Relaxed point defects in KNbSi3O9 (P-6c2)

Each is one defect in a periodic cell, named by the atoms that it adds and removes. Nearby atoms may have rearranged, and its site needn't be the most stable one. Unless it was free, the lattice is the bulk crystal's, which may come from another functional.

One Nb vacancy (K6Nb5O54Si18, net moment 1 μB), relaxed in r2SCAN:
83
Lattice="10.1741 5.874 0 -20.3482 0 0 3.3914 5.874 9.8564" pbc="T T T"
Nb -6.8 3.82 0.026
K -3.5 1.948 0.063
Nb 6.787 3.953 0.061
O -0.977 4.077 0.305
O -0.936 5.375 0.948
O -7.627 5.342 1.028
O -11.935 4.258 1.106
O -14.313 2.455 1.176
O -5.228 3.873 1.197
O 5.83 5.176 1.232
O -7.722 2.517 1.255
O 0.939 3.306 1.872
O 9.272 6.731 1.99
O 3.543 4.195 2.285
Si -11.28 5.078 2.338
O 1.691 6.017 2.293
O -2.907 4.312 2.393
Si -1.713 5.409 2.43
O 4.194 6.774 2.373
Si -7.495 1.473 2.471
Si -13.989 1.601 2.5
Si -4.534 4.505 2.509
O -9.742 4.558 2.519
Si 4.794 5.275 2.464
Si -8.349 5.396 2.464
O -2.272 6.931 2.456
Si 0.201 1.979 2.602
Si 1.935 4.413 2.623
O -4.773 6.134 2.605
O -8.65 6.948 2.881
O -7.386 4.905 3.638
O -12.126 4.647 3.655
O -0.767 5.223 3.709
O -14.168 2.527 3.808
O -5.008 3.599 3.753
O -0.561 2.536 3.898
O 5.586 5.177 3.87
O 2.514 8.079 3.912
O 1.725 4.081 4.183
Nb -6.642 3.665 4.883
Nb -13.573 4.03 4.94
K 6.986 7.734 4.868
K -6.744 7.765 5
Nb -0.043 4.033 5.111
K 0.075 8.15 5.375
O -5.665 5.194 5.696
O -15.16 4.007 6.125
O -1.779 3.952 6.062
O -12.556 5.201 6.141
O 4.397 8.216 6.085
O -2.754 8.403 6.13
O 0.694 5.483 6.194
O -7.995 3.924 6.261
O -9.494 8.557 6.283
Si -5.254 5.331 7.246
O -10.179 4.481 7.338
O -17.436 4.462 7.418
Si -2.342 4.594 7.445
Si -11.567 5.317 7.447
O -2.09 6.197 7.354
O -8.499 6.437 7.382
O -4.662 6.873 7.448
Si -3.113 7.464 7.4
Si 3.966 7.489 7.444
Si -15.801 4.588 7.48
Si 1.69 5.553 7.468
O 2.396 7.03 7.451
Si -9.651 7.568 7.541
Si -8.356 4.809 7.611
O 4.904 6.177 7.639
O -11.139 6.906 7.589
O 6.213 10.243 7.608
O -6.605 5.018 8.085
O 8.589 9.802 8.71
O -2.389 10.885 8.709
O 0.765 5.392 8.775
O -2.773 8.2 8.804
O 4.325 8.352 8.798
O -5.057 9.693 8.768
O -9.324 8.4 8.885
O 1.405 10.03 9.159
K -6.741 7.726 9.748
K -13.416 7.743 9.766
